Relaxed surfaces of HoRuGe (Pnma)

Miller indices refer to the conventional cell with roughly a = 7.0 Å, b = 4.4 Å, c = 7.2 Å. A slab's termination, or an adsorbate's site, needn't be the most stable one. Unless it was free, the lattice is the bulk crystal's, which may come from another functional.

A (101) slab (12 Ge, 12 Ho and 12 Ru atoms), relaxed in r2SCAN:
36
Lattice="4.3959 0 0 0 10.0012 0 0 0 28.5666" pbc="T T F"
Ho 3.297 1.728 7.819
Ho 1.099 6.554 7.782
Ge 1.099 9.523 7.767
Ru 3.297 4.718 8.422
Ge 1.099 3.609 8.649
Ru 3.297 9.072 8.775
Ru 1.099 1.255 9.601
Ge 3.297 6.737 9.821
Ru 1.099 5.606 10.368
Ge 3.297 0.531 10.786
Ho 1.099 8.498 10.776
Ho 3.297 3.603 10.851
Ho 1.099 1.494 12.653
Ge 1.099 4.542 12.737
Ho 3.297 6.656 12.855
Ru 3.297 9.573 13.194
Ru 3.297 3.926 13.819
Ge 1.099 8.475 13.813
Ru 1.099 6.076 14.748
Ge 3.297 1.526 14.754
Ru 1.099 0.428 15.373
Ho 1.099 3.345 15.712
Ge 3.297 5.459 15.829
Ho 3.297 8.507 15.914
Ho 1.099 6.398 17.715
Ho 3.297 1.503 17.79
Ge 1.099 9.471 17.78
Ru 3.297 4.395 18.199
Ge 1.099 3.264 18.746
Ru 3.297 8.746 18.966
Ru 1.099 0.93 19.792
Ge 3.297 6.393 19.917
Ru 1.099 5.283 20.145
Ho 1.099 8.274 20.748
Ge 3.297 0.478 20.8
Ho 3.297 3.447 20.784

A (201) slab (16 Ge, 16 Ho and 16 Ru atoms), relaxed in r2SCAN:
48
Lattice="4.3959 0 0 0 15.928 0 0 0 27.9674" pbc="T T F"
Ge 1.099 1.484 7.728
Ge 3.297 14.341 8.413
Ho 3.297 3.706 8.471
Ru 3.297 0.89 8.596
Ho 3.297 11.433 8.668
Ru 1.099 13.081 9.116
Ge 1.099 5.203 9.813
Ru 3.297 6.306 9.922
Ho 1.099 8.27 9.881
Ru 1.099 2.671 9.966
Ho 1.099 15.574 10.148
Ge 1.099 11.212 10.749
Ge 3.297 1.624 10.911
Ru 3.297 10.291 11.479
Ho 3.297 13.208 11.508
Ho 3.297 4.508 11.926
Ge 3.297 7.763 11.883
Ru 1.099 6.537 12.064
Ru 3.297 15.867 12.834
Ho 1.099 1.944 12.948
Ge 1.099 14.635 13.033
Ru 1.099 12.044 13.142
Ho 1.099 9.178 13.269
Ge 3.297 11.118 13.94
Ge 1.099 4.81 14.028
Ho 3.297 6.75 14.699
Ru 3.297 3.884 14.825
Ge 3.297 1.293 14.935
Ho 3.297 13.984 15.019
Ru 1.099 0.061 15.134
Ru 3.297 9.391 15.904
Ho 1.099 11.42 16.041
Ge 1.099 8.165 16.084
Ho 1.099 2.72 16.459
Ru 1.099 5.637 16.488
Ge 1.099 14.304 17.056
Ge 3.297 4.716 17.218
Ho 3.297 0.354 17.819
Ru 1.099 9.622 18.045
Ru 3.297 13.257 18.001
Ho 3.297 7.658 18.086
Ge 3.297 10.725 18.154
Ru 3.297 2.847 18.852
Ho 1.099 4.495 19.299
Ru 1.099 15.038 19.371
Ho 1.099 12.222 19.496
Ge 1.099 1.587 19.554
Ge 3.297 14.444 20.239
